Relaxed structures from a DFT study of C substituting for Si at the Σ3 (112)[1-10] symmetric tilt grain boundary in fluorite CoSi2

They can include metastable forms and reference structures, such as a clean host or a free molecule. Learned potentials proposed many of the starting structures, and made any amorphous part.

A slab (1 C, 66 Co and 131 Si atoms), relaxed in r2SCAN with the first 27 atoms held:
198
Lattice="11.276 0 0 0 9.2068 0 0 0 36.63" pbc="T T F"
Si 0.942 2.056 15.955
Si 4.701 2.056 15.955
Si 8.459 2.056 15.955
Co 0.942 4.343 16.138
Co 4.701 4.343 16.138
Co 8.459 4.343 16.138
Si 0.942 6.712 16.061
Si 4.701 6.712 16.061
Si 8.459 6.712 16.061
Si 2.821 5.323 17.182
Si 6.58 5.323 17.182
Si 10.339 5.323 17.182
Co 2.821 7.716 17.198
Co 6.58 7.716 17.198
Co 10.339 7.716 17.198
Si 2.821 0.9 17.333
Si 6.58 0.9 17.333
Si 10.339 0.9 17.333
Si 0.942 2.677 18.299
Si 4.701 2.677 18.299
Si 8.459 2.677 18.299
Co 0.942 4.953 18.475
Co 4.701 4.953 18.475
Co 8.459 4.953 18.475
Si 0.942 7.269 18.515
Si 4.701 7.269 18.515
Si 8.459 7.269 18.515
Co 2.843 4.104 6.482
Co 6.588 4.235 6.457
Si 2.838 6.473 6.515
Si 6.585 6.478 6.518
C 2.732 2.4 6.942
Si 0.843 0.31 7.394
Si 0.986 5.018 7.38
Si 4.709 4.991 7.411
Co 0.887 7.269 7.368
Co 4.7 7.317 7.42
Co 8.513 7.294 7.418
Si 4.756 0.351 7.534
Co 0.932 2.657 7.503
Si 8.398 5.042 7.463
Si 8.455 0.382 7.553
Co 2.81 1.246 8.332
Si 10.248 3.479 8.422
Si 2.768 8.102 8.434
Co 6.58 1.204 8.474
Co 10.37 1.229 8.475
Si 6.567 3.471 8.547
Si 6.627 8.082 8.483
Si 10.336 8.098 8.516
Si 2.912 3.555 8.642
Co 0.94 4.207 9.549
Si 0.923 6.531 9.539
Si 4.703 1.949 9.591
Si 8.467 1.948 9.595
Co 4.723 4.277 9.646
Co 8.488 4.256 9.59
Si 4.703 6.562 9.572
Si 8.474 6.559 9.576
Si 0.966 1.91 9.685
Si 2.822 0.426 10.634
Si 6.582 0.434 10.644
Si 10.331 0.421 10.644
Co 2.798 7.338 10.606
Co 6.593 7.33 10.641
Si 2.803 5.047 10.686
Si 6.614 5.025 10.679
Si 10.36 5.006 10.681
Co 10.354 7.317 10.662
Si 0.945 8.095 11.728
Si 4.697 8.092 11.707
Si 8.468 8.098 11.728
Co 0.943 1.174 11.781
Co 4.689 1.187 11.753
Co 8.46 1.182 11.764
Si 0.936 3.494 11.763
Si 4.709 3.489 11.788
Si 8.463 3.486 11.764
Co 2.812 4.252 12.847
Si 10.34 6.542 12.819
Si 2.821 6.564 12.8
Si 6.58 6.55 12.812
Si 6.579 1.946 12.856
Si 10.337 1.944 12.871
Si 2.819 1.953 12.866
Co 6.59 4.245 12.86
Co 10.342 4.239 12.86
Si 0.941 0.429 13.926
Si 4.7 0.435 13.906
Si 8.458 0.433 13.914
Si 0.939 5.035 13.928
Si 4.701 5.033 13.919
Si 8.465 5.031 13.926
Co 0.947 7.326 13.889
Co 4.699 7.328 13.883
Co 8.458 7.324 13.89
Si 2.825 8.109 14.912
Si 6.578 8.108 14.908
Si 10.339 8.103 14.909
Si 2.821 3.579 15.019
Si 6.58 3.575 15.023
Si 10.338 3.572 15.023
Co 2.823 1.184 15.095
Co 6.579 1.181 15.095
Co 10.338 1.175 15.103
Co 2.821 1.869 19.336
Co 6.58 1.869 19.337
Co 10.338 1.869 19.336
Si 2.821 8.741 19.431
Si 6.579 8.741 19.431
Si 10.338 8.74 19.43
Si 2.821 4.192 19.542
Si 6.58 4.192 19.542
Si 10.338 4.193 19.542
Si 0.942 1.147 20.529
Si 4.7 1.147 20.529
Si 8.459 1.147 20.529
Si 0.941 5.734 20.593
Si 4.7 5.734 20.593
Si 8.459 5.734 20.593
Co 0.941 8.07 20.587
Co 4.7 8.07 20.587
Co 8.458 8.07 20.587
Si 2.821 2.645 21.592
Si 6.58 2.645 21.592
Si 10.339 2.645 21.592
Co 2.82 4.964 21.675
Co 6.579 4.964 21.675
Co 10.337 4.964 21.675
Si 2.82 7.269 21.681
Si 6.579 7.269 21.681
Si 10.338 7.269 21.681
Co 0.942 1.901 22.688
Co 4.7 1.901 22.688
Co 8.459 1.901 22.688
Si 0.94 4.194 22.744
Si 4.699 4.194 22.745
Si 8.457 4.194 22.744
Si 0.942 8.81 22.756
Si 4.7 8.809 22.756
Si 8.459 8.809 22.756
Si 2.819 1.143 23.799
Si 6.578 1.143 23.799
Si 10.337 1.143 23.799
Si 2.823 5.734 23.842
Si 6.581 5.734 23.842
Si 10.34 5.734 23.842
Co 2.82 8.044 23.846
Co 6.579 8.044 23.846
Co 10.338 8.044 23.846
Si 0.943 2.657 24.879
Si 4.702 2.657 24.879
Si 8.46 2.657 24.879
Co 0.944 4.952 24.911
Co 4.702 4.951 24.911
Co 8.461 4.952 24.911
Si 0.941 7.253 24.913
Si 4.699 7.253 24.913
Si 8.458 7.253 24.912
Co 2.822 1.887 25.983
Co 6.581 1.887 25.983
Co 10.339 1.887 25.983
Si 2.822 4.197 26.006
Si 6.581 4.197 26.006
Si 10.34 4.197 26.006
Si 2.821 8.791 26.012
Si 6.579 8.791 26.012
Si 10.338 8.791 26.012
Si 0.942 1.138 27.055
Si 4.7 1.138 27.055
Si 8.459 1.138 27.055
Si 0.945 5.714 27.058
Si 4.704 5.714 27.058
Si 8.462 5.715 27.058
Co 0.939 8.016 27.099
Co 4.698 8.016 27.099
Co 8.457 8.016 27.098
Si 2.825 2.679 28.142
Si 6.583 2.679 28.142
Si 10.342 2.679 28.141
Co 2.825 4.986 28.183
Co 6.583 4.986 28.183
Co 10.342 4.986 28.183
Si 2.818 7.228 28.188
Si 6.577 7.228 28.188
Si 10.335 7.228 28.188
Si 0.945 4.137 29.139
Si 4.704 4.137 29.139
Si 8.462 4.137 29.139
Si 0.949 8.85 29.145
Si 4.707 8.85 29.145
Si 8.466 8.849 29.145
Co 0.946 1.87 29.246
Co 4.705 1.87 29.246
Co 8.464 1.869 29.246
Si 2.826 1.105 30.135
Si 6.585 1.105 30.135
Si 10.344 1.105 30.135

A slab (66 Co and 132 Si atoms), relaxed in r2SCAN with the first 27 atoms held:
198
Lattice="11.276 0 0 0 9.2068 0 0 0 36.63" pbc="T T F"
Si 0.942 2.056 15.955
Si 4.701 2.056 15.955
Si 8.459 2.056 15.955
Co 0.942 4.343 16.138
Co 4.701 4.343 16.138
Co 8.459 4.343 16.138
Si 0.942 6.712 16.061
Si 4.701 6.712 16.061
Si 8.459 6.712 16.061
Si 2.821 5.323 17.182
Si 6.58 5.323 17.182
Si 10.339 5.323 17.182
Co 2.821 7.716 17.198
Co 6.58 7.716 17.198
Co 10.339 7.716 17.198
Si 2.821 0.9 17.333
Si 6.58 0.9 17.333
Si 10.339 0.9 17.333
Si 0.942 2.677 18.299
Si 4.701 2.677 18.299
Si 8.459 2.677 18.299
Co 0.942 4.953 18.475
Co 4.701 4.953 18.475
Co 8.459 4.953 18.475
Si 0.942 7.269 18.515
Si 4.701 7.269 18.515
Si 8.459 7.269 18.515
Co 2.816 4.164 6.5
Co 6.614 4.211 6.487
Si 2.87 6.396 6.53
Si 10.298 6.534 6.527
Si 6.556 6.452 6.551
Co 0.94 7.26 7.324
Si 0.94 0.356 7.353
Si 0.928 4.992 7.376
Si 4.713 4.983 7.429
Si 8.467 5.026 7.428
Co 4.693 7.301 7.445
Co 8.451 7.31 7.417
Si 4.705 0.361 7.548
Si 8.46 0.37 7.539
Co 0.945 2.704 7.57
Si 10.274 3.465 8.437
Co 2.8 1.217 8.455
Co 6.585 1.22 8.479
Co 10.371 1.208 8.457
Si 2.792 8.117 8.459
Si 6.581 8.117 8.495
Si 10.361 8.121 8.48
Si 2.889 3.479 8.587
Si 6.573 3.467 8.574
Si 0.939 6.54 9.535
Si 4.698 1.939 9.601
Si 8.479 1.939 9.595
Co 0.919 4.232 9.568
Co 4.714 4.261 9.641
Co 8.496 4.254 9.581
Si 4.697 6.552 9.587
Si 8.465 6.558 9.574
Si 0.943 1.923 9.702
Si 2.83 0.428 10.636
Si 6.582 0.437 10.648
Si 10.333 0.431 10.643
Co 2.8 7.327 10.624
Co 6.588 7.327 10.649
Co 10.354 7.329 10.636
Si 2.794 5.023 10.667
Si 6.613 5.024 10.67
Si 10.361 5.024 10.674
Si 0.942 8.094 11.729
Si 4.694 8.095 11.711
Si 8.47 8.101 11.72
Co 0.945 1.173 11.791
Co 4.697 1.182 11.77
Co 8.464 1.185 11.768
Si 0.937 3.497 11.765
Si 4.703 3.477 11.788
Si 8.462 3.486 11.758
Si 6.579 6.549 12.815
Si 2.82 6.552 12.803
Si 10.338 6.552 12.807
Si 2.823 1.946 12.87
Si 6.582 1.945 12.859
Si 10.338 1.947 12.87
Co 2.816 4.246 12.85
Co 6.587 4.245 12.852
Co 10.337 4.246 12.855
Si 0.942 0.427 13.93
Si 4.7 0.431 13.915
Si 8.459 0.434 13.915
Si 0.94 5.035 13.924
Si 4.7 5.032 13.92
Si 8.463 5.035 13.924
Co 0.943 7.323 13.89
Co 4.698 7.325 13.885
Co 8.459 7.327 13.887
Si 2.823 8.105 14.909
Si 6.579 8.107 14.908
Si 10.339 8.105 14.908
Si 2.821 3.576 15.021
Si 6.58 3.575 15.02
Si 10.338 3.574 15.022
Co 2.823 1.178 15.102
Co 6.579 1.18 15.097
Co 10.338 1.178 15.102
Co 2.821 1.869 19.336
Co 6.58 1.869 19.337
Co 10.338 1.869 19.336
Si 2.822 8.741 19.43
Si 6.58 8.741 19.43
Si 10.338 8.741 19.43
Si 2.821 4.193 19.542
Si 6.58 4.193 19.542
Si 10.338 4.193 19.542
Si 0.942 1.148 20.529
Si 4.7 1.148 20.529
Si 8.459 1.147 20.529
Si 0.942 5.734 20.593
Si 4.701 5.734 20.593
Si 8.459 5.734 20.593
Co 0.942 8.07 20.587
Co 4.7 8.07 20.587
Co 8.459 8.07 20.587
Si 2.822 2.646 21.592
Si 6.581 2.646 21.592
Si 10.339 2.646 21.592
Co 2.821 4.965 21.675
Co 6.58 4.965 21.676
Co 10.338 4.965 21.675
Si 2.821 7.27 21.681
Si 6.58 7.27 21.681
Si 10.338 7.27 21.681
Co 0.942 1.902 22.687
Co 4.701 1.902 22.688
Co 8.46 1.902 22.688
Si 0.941 4.195 22.744
Si 4.699 4.195 22.744
Si 8.458 4.195 22.744
Si 0.943 8.811 22.756
Si 4.701 8.811 22.756
Si 8.46 8.811 22.756
Si 2.82 1.145 23.799
Si 6.579 1.145 23.799
Si 10.338 1.145 23.799
Si 2.824 5.736 23.841
Si 6.582 5.736 23.841
Si 10.341 5.736 23.841
Co 2.821 8.046 23.846
Co 6.58 8.046 23.846
Co 10.338 8.046 23.846
Si 0.944 2.659 24.878
Si 4.702 2.659 24.878
Si 8.461 2.659 24.878
Co 0.945 4.954 24.91
Co 4.703 4.954 24.91
Co 8.462 4.954 24.91
Si 0.941 7.255 24.912
Si 4.7 7.255 24.913
Si 8.459 7.255 24.912
Co 2.823 1.89 25.983
Co 6.582 1.89 25.983
Co 10.34 1.89 25.983
Si 2.823 4.199 26.006
Si 6.582 4.199 26.006
Si 10.34 4.199 26.006
Si 2.821 8.793 26.011
Si 6.58 8.793 26.011
Si 10.339 8.793 26.011
Si 0.943 1.14 27.055
Si 4.701 1.14 27.055
Si 8.46 1.14 27.055
Si 0.946 5.717 27.057
Si 4.705 5.717 27.057
Si 8.463 5.717 27.057
Co 0.94 8.018 27.098
Co 4.699 8.019 27.098
Co 8.457 8.018 27.098
Si 2.825 2.682 28.141
Si 6.584 2.682 28.141
Si 10.343 2.682 28.141
Co 2.825 4.989 28.183
Co 6.584 4.989 28.183
Co 10.343 4.989 28.183
Si 2.819 7.23 28.188
Si 6.577 7.23 28.187
Si 10.336 7.23 28.188
Si 0.946 4.139 29.138
Si 4.704 4.139 29.138
Si 8.463 4.139 29.138
Si 0.949 8.852 29.145
Si 4.708 8.852 29.145
Si 8.467 8.852 29.145
Co 0.947 1.872 29.245
Co 4.706 1.873 29.245
Co 8.464 1.872 29.245
Si 2.827 1.107 30.134
Si 6.586 1.107 30.134
Si 10.344 1.107 30.134

A slab (1 C, 66 Co and 131 Si atoms), relaxed in r2SCAN with the first 27 atoms held:
198
Lattice="11.276 0 0 0 9.2068 0 0 0 36.63" pbc="T T F"
Si 0.942 2.056 15.955
Si 4.701 2.056 15.955
Si 8.459 2.056 15.955
Co 0.942 4.343 16.138
Co 4.701 4.343 16.138
Co 8.459 4.343 16.138
Si 0.942 6.712 16.061
Si 4.701 6.712 16.061
Si 8.459 6.712 16.061
Si 2.821 5.323 17.182
Si 6.58 5.323 17.182
Si 10.339 5.323 17.182
Co 2.821 7.716 17.198
Co 6.58 7.716 17.198
Co 10.339 7.716 17.198
Si 2.821 0.9 17.333
Si 6.58 0.9 17.333
Si 10.339 0.9 17.333
Si 0.942 2.677 18.299
Si 4.701 2.677 18.299
Si 8.459 2.677 18.299
Co 0.942 4.953 18.475
Co 4.701 4.953 18.475
Co 8.459 4.953 18.475
Si 0.942 7.269 18.515
Si 4.701 7.269 18.515
Si 8.459 7.269 18.515
Co 2.828 4.053 6.449
Co 6.575 4.137 6.484
Co 10.354 4.137 6.484
Si 2.823 6.425 6.536
Si 6.59 6.38 6.554
Si 10.335 6.38 6.555
C 2.83 2.383 6.946
Si 0.957 4.937 7.411
Si 4.695 4.936 7.413
Si 8.463 4.933 7.423
Co 0.94 7.264 7.41
Co 4.708 7.264 7.408
Co 8.462 7.252 7.412
Si 0.872 0.307 7.488
Si 4.773 0.308 7.486
Si 8.46 0.334 7.5
Co 2.823 1.234 8.264
Co 6.577 1.188 8.452
Co 10.344 1.189 8.451
Si 2.824 8.091 8.467
Si 6.603 8.071 8.496
Si 10.321 8.071 8.496
Si 6.577 3.447 8.579
Si 10.341 3.447 8.579
Si 2.823 3.519 8.633
Si 0.946 1.93 9.577
Si 4.7 1.931 9.577
Si 8.461 1.93 9.589
Co 0.958 4.239 9.627
Co 4.688 4.239 9.629
Co 8.46 4.236 9.631
Si 0.943 6.537 9.576
Si 4.704 6.537 9.576
Si 8.461 6.526 9.58
Si 2.823 0.436 10.615
Si 6.584 0.431 10.637
Si 10.338 0.431 10.637
Co 2.824 7.342 10.638
Si 6.577 5.014 10.681
Si 10.345 5.014 10.681
Si 2.823 5.052 10.706
Co 6.582 7.319 10.651
Co 10.34 7.319 10.65
Co 0.952 1.186 11.746
Co 4.693 1.187 11.746
Si 0.941 8.098 11.72
Si 4.705 8.099 11.72
Si 8.461 8.093 11.723
Co 8.461 1.174 11.765
Si 0.939 3.486 11.791
Si 4.704 3.487 11.792
Si 8.459 3.471 11.789
Si 6.579 6.548 12.82
Si 10.339 6.547 12.82
Si 2.82 6.562 12.815
Si 2.822 1.949 12.857
Si 6.579 1.941 12.851
Si 10.341 1.941 12.851
Co 2.821 4.249 12.865
Co 6.584 4.242 12.868
Co 10.335 4.242 12.867
Si 0.944 0.437 13.905
Si 4.699 0.437 13.904
Si 8.459 0.433 13.914
Si 0.94 5.038 13.927
Si 4.704 5.037 13.927
Si 8.46 5.034 13.93
Co 0.943 7.332 13.89
Co 4.7 7.332 13.89
Co 8.46 7.327 13.892
Si 2.822 8.113 14.911
Si 6.581 8.109 14.91
Si 10.34 8.11 14.91
Si 2.821 3.575 15.028
Si 6.58 3.573 15.028
Si 10.338 3.573 15.028
Co 2.821 1.185 15.093
Co 6.578 1.182 15.092
Co 10.34 1.182 15.092
Co 2.821 1.869 19.336
Co 6.581 1.87 19.337
Co 10.338 1.87 19.337
Si 2.822 8.741 19.429
Si 6.581 8.741 19.43
Si 10.338 8.741 19.43
Si 2.821 4.192 19.543
Si 6.58 4.194 19.545
Si 10.338 4.194 19.544
Si 0.941 1.148 20.529
Si 4.701 1.148 20.529
Si 8.459 1.148 20.534
Si 0.943 5.731 20.595
Si 4.702 5.732 20.594
Si 8.46 5.732 20.594
Co 0.941 8.07 20.584
Co 4.702 8.07 20.584
Co 8.459 8.07 20.587
Si 2.823 2.642 21.592
Si 6.583 2.645 21.594
Si 10.338 2.646 21.594
Co 2.822 4.958 21.676
Co 6.58 4.963 21.679
Co 10.339 4.963 21.679
Si 2.821 7.263 21.673
Si 6.578 7.268 21.68
Si 10.339 7.268 21.68
Co 0.94 1.901 22.689
Co 4.704 1.901 22.689
Co 8.46 1.901 22.698
Si 8.459 4.194 22.75
Si 0.941 4.197 22.753
Si 4.7 4.197 22.752
Si 0.942 8.808 22.755
Si 4.704 8.808 22.755
Si 8.461 8.809 22.759
Si 2.822 1.135 23.793
Si 6.58 1.143 23.812
Si 10.339 1.143 23.812
Si 2.825 5.729 23.84
Si 6.582 5.735 23.844
Si 10.344 5.735 23.843
Co 2.823 8.036 23.829
Co 6.58 8.044 23.843
Co 10.341 8.044 23.843
Si 0.94 2.658 24.879
Si 4.71 2.658 24.88
Si 8.462 2.653 24.893
Co 0.944 4.952 24.924
Co 4.705 4.952 24.924
Co 8.463 4.951 24.916
Si 0.947 7.255 24.906
Si 4.698 7.254 24.906
Si 8.46 7.253 24.907
Co 2.824 1.893 25.959
Co 6.577 1.888 26.002
Co 10.347 1.889 26.002
Si 2.824 4.198 26.02
Si 6.586 4.199 26.016
Si 10.339 4.199 26.016
Si 2.824 8.791 25.991
Si 6.581 8.787 26.011
Si 10.343 8.788 26.012
Si 0.962 1.143 27.069
Si 4.684 1.142 27.068
Si 8.461 1.138 27.074
Si 0.942 5.731 27.073
Si 4.712 5.73 27.073
Si 8.464 5.723 27.064
Co 0.953 8.025 27.079
Co 4.692 8.022 27.08
Co 8.46 8.019 27.077
Si 2.828 2.684 28.116
Si 6.564 2.668 28.156
Si 10.366 2.668 28.156
Co 2.827 5.003 28.187
Co 6.594 4.984 28.186
Co 10.335 4.984 28.185
Si 6.578 7.255 28.233
Si 10.342 7.256 28.231
Si 2.82 7.253 28.28
Si 8.464 4.125 29.139
Si 0.932 4.153 29.117
Si 4.72 4.151 29.118
Si 8.468 8.835 29.135
Si 0.938 8.851 29.123
Si 4.726 8.851 29.122
Co 8.466 1.841 29.285
Co 1 1.868 29.252
Co 4.655 1.865 29.252
Si 6.542 1.239 30.208
Si 10.391 1.237 30.206

A slab (1 C, 66 Co and 131 Si atoms), relaxed in r2SCAN with the first 27 atoms held:
198
Lattice="11.276 0 0 0 9.2068 0 0 0 36.63" pbc="T T F"
Si 0.942 2.056 15.955
Si 4.701 2.056 15.955
Si 8.459 2.056 15.955
Co 0.942 4.343 16.138
Co 4.701 4.343 16.138
Co 8.459 4.343 16.138
Si 0.942 6.712 16.061
Si 4.701 6.712 16.061
Si 8.459 6.712 16.061
Si 2.821 5.323 17.182
Si 6.58 5.323 17.182
Si 10.339 5.323 17.182
Co 2.821 7.716 17.198
Co 6.58 7.716 17.198
Co 10.339 7.716 17.198
Si 2.821 0.9 17.333
Si 6.58 0.9 17.333
Si 10.339 0.9 17.333
Si 0.942 2.677 18.299
Si 4.701 2.677 18.299
Si 8.459 2.677 18.299
Co 0.942 4.953 18.475
Co 4.701 4.953 18.475
Co 8.459 4.953 18.475
Si 0.942 7.269 18.515
Si 4.701 7.269 18.515
Si 8.459 7.269 18.515
Si 2.996 6.706 6.348
Si 10.178 6.698 6.355
Co 6.588 4.224 6.525
Si 6.585 6.413 6.588
Co 10.967 4.726 6.947
Co 2.203 4.741 6.954
Co 0.95 7.154 7.283
Si 4.589 5.035 7.438
Si 8.584 5.034 7.437
Co 4.756 7.38 7.405
Co 8.415 7.377 7.407
Si 0.947 0.287 7.481
Si 4.716 0.425 7.538
Si 8.448 0.423 7.537
C 0.937 5.478 7.996
Co 2.809 1.149 8.505
Co 10.358 1.147 8.504
Co 6.583 1.264 8.485
Si 2.946 3.366 8.52
Si 10.215 3.365 8.519
Si 2.821 8.094 8.474
Si 10.349 8.093 8.474
Si 6.586 8.165 8.53
Si 6.576 3.499 8.591
Co 0.944 4.258 9.367
Si 0.945 1.932 9.597
Si 8.468 1.95 9.618
Si 4.697 1.953 9.618
Co 4.699 4.269 9.633
Co 8.462 4.265 9.631
Si 0.944 6.606 9.599
Si 4.715 6.566 9.559
Si 8.448 6.563 9.561
Co 2.807 7.309 10.63
Co 10.357 7.309 10.63
Si 2.818 0.427 10.669
Si 6.582 0.448 10.659
Si 10.346 0.427 10.668
Si 2.801 5.004 10.659
Si 6.583 5.039 10.688
Si 10.36 5.004 10.657
Co 6.582 7.344 10.663
Si 0.942 3.5 11.671
Si 0.944 8.121 11.744
Si 4.688 8.1 11.717
Si 8.477 8.098 11.718
Co 0.944 1.202 11.777
Co 4.695 1.187 11.781
Co 8.469 1.185 11.781
Si 4.704 3.487 11.784
Si 8.454 3.486 11.784
Co 2.797 4.246 12.829
Co 10.363 4.246 12.828
Si 6.579 6.547 12.821
Si 2.818 6.552 12.808
Si 10.34 6.551 12.807
Si 6.582 1.949 12.87
Si 2.82 1.952 12.871
Si 10.343 1.951 12.871
Co 6.581 4.245 12.875
Si 0.942 0.438 13.918
Si 4.7 0.43 13.921
Si 8.46 0.429 13.921
Si 0.942 5.035 13.924
Si 4.686 5.029 13.917
Si 8.475 5.029 13.918
Co 0.942 7.328 13.891
Co 4.696 7.325 13.887
Co 8.463 7.324 13.887
Si 2.821 8.108 14.911
Si 6.581 8.104 14.908
Si 10.34 8.108 14.911
Si 2.817 3.577 15.01
Si 6.58 3.575 15.031
Si 10.343 3.577 15.01
Co 2.822 1.179 15.101
Co 6.58 1.177 15.101
Co 10.338 1.179 15.102
Co 2.821 1.867 19.337
Co 6.58 1.868 19.336
Co 10.339 1.867 19.337
Si 2.821 8.739 19.431
Si 6.58 8.74 19.431
Si 10.339 8.739 19.431
Si 2.821 4.191 19.541
Si 6.58 4.192 19.542
Si 10.338 4.191 19.541
Si 0.942 1.144 20.529
Si 4.7 1.145 20.528
Si 8.46 1.145 20.528
Si 0.942 5.732 20.593
Si 4.701 5.732 20.594
Si 8.459 5.732 20.594
Co 0.942 8.067 20.588
Co 4.701 8.068 20.587
Co 8.459 8.068 20.587
Si 2.822 2.642 21.593
Si 6.581 2.642 21.593
Si 10.339 2.642 21.593
Co 2.821 4.96 21.675
Co 6.579 4.96 21.676
Co 10.338 4.96 21.675
Si 2.821 7.266 21.681
Si 6.58 7.266 21.681
Si 10.338 7.266 21.681
Co 0.942 1.896 22.688
Co 4.701 1.896 22.688
Co 8.459 1.896 22.688
Si 0.941 4.189 22.744
Si 4.699 4.189 22.744
Si 8.458 4.189 22.744
Si 0.943 8.805 22.758
Si 4.701 8.805 22.757
Si 8.46 8.805 22.757
Si 2.82 1.137 23.799
Si 6.579 1.137 23.8
Si 10.338 1.137 23.799
Si 2.824 5.728 23.842
Si 6.582 5.728 23.843
Si 10.341 5.728 23.842
Co 2.821 8.038 23.847
Co 6.58 8.038 23.847
Co 10.338 8.038 23.847
Si 0.944 2.65 24.88
Si 4.702 2.65 24.88
Si 8.461 2.65 24.88
Co 0.945 4.944 24.911
Co 4.703 4.944 24.911
Co 8.462 4.944 24.911
Si 0.941 7.246 24.913
Si 4.7 7.246 24.913
Si 8.459 7.246 24.913
Co 2.823 1.879 25.983
Co 6.582 1.879 25.984
Co 10.34 1.879 25.983
Si 2.823 4.189 26.006
Si 6.582 4.189 26.007
Si 10.34 4.189 26.006
Si 2.822 8.783 26.013
Si 6.58 8.783 26.012
Si 10.339 8.783 26.012
Si 0.943 1.129 27.056
Si 4.701 1.129 27.056
Si 8.46 1.129 27.056
Si 0.946 5.706 27.059
Si 4.705 5.706 27.059
Si 8.463 5.706 27.059
Co 0.94 8.007 27.099
Co 4.699 8.007 27.1
Co 8.458 8.007 27.099
Si 2.825 2.67 28.142
Si 6.584 2.67 28.142
Si 10.342 2.67 28.142
Co 2.825 4.977 28.184
Co 6.584 4.977 28.184
Co 10.343 4.977 28.184
Si 2.819 7.219 28.189
Si 6.578 7.219 28.189
Si 10.336 7.219 28.189
Si 0.946 4.128 29.139
Si 4.704 4.128 29.14
Si 8.463 4.128 29.14
Si 0.949 8.841 29.146
Si 4.708 8.841 29.146
Si 8.467 8.84 29.146
Co 0.947 1.861 29.247
Co 4.706 1.861 29.247
Co 8.464 1.86 29.247
Si 2.827 1.096 30.136
Si 6.585 1.096 30.136
Si 10.344 1.096 30.136
